Relaxed structures from a DFT study of a free-standing (001) film of 8 cation layers cut from non-polar orthorhombic (Pbcn) HfO2; indexed on a 4.9 × 5.7 × 5.2 Å cell, bare

They can include metastable forms, forms that only their symmetry keeps from distorting, and reference structures, such as a clean host or a free molecule. Many lattices were held, and may come from another functional. Learned potentials proposed many of the starting structures, and made any amorphous part.

A film (16 Hf and 32 O atoms), relaxed in r2SCAN+rVV10:
48
Lattice="4.8995 0 0 0 5.7082 0 0 0 33.9" pbc="T T F"
O 3.75 2.462 6.995
O 3.592 5.317 6.999
Hf 4.703 0.992 7.862
Hf 2.641 3.845 7.862
O 1.399 2.209 8.634
O 1.044 5.062 8.632
O 3.828 0.719 9.619
O 3.518 3.573 9.618
Hf 2.378 1.901 10.425
Hf 0.067 4.755 10.424
O 1.119 0.628 11.351
O 1.327 3.482 11.351
O 3.532 2.263 12.144
O 3.812 5.117 12.143
Hf 4.872 1.043 13.052
Hf 2.473 3.897 13.052
O 1.33 2.276 13.947
O 1.115 5.129 13.947
O 3.785 0.604 14.749
O 3.561 3.458 14.748
Hf 2.433 1.837 15.643
Hf 0.013 4.691 15.643
O 1.101 0.606 16.554
O 1.347 3.46 16.554
O 3.55 2.245 17.346
O 3.796 5.099 17.346
Hf 4.883 1.014 18.257
Hf 2.463 3.868 18.257
O 1.336 2.247 19.152
O 1.111 5.101 19.151
O 3.781 0.575 19.953
O 3.566 3.429 19.953
Hf 2.423 1.808 20.848
Hf 0.024 4.662 20.848
O 1.084 0.588 21.757
O 1.365 3.442 21.756
O 3.569 2.222 22.55
O 3.777 5.077 22.549
Hf 4.829 0.95 23.476
Hf 2.518 3.804 23.475
O 1.378 2.132 24.282
O 1.068 4.985 24.281
O 3.852 0.643 25.269
O 3.497 3.496 25.267
Hf 2.255 1.86 26.038
Hf 0.193 4.712 26.038
O 1.305 0.387 26.901
O 1.146 3.242 26.905
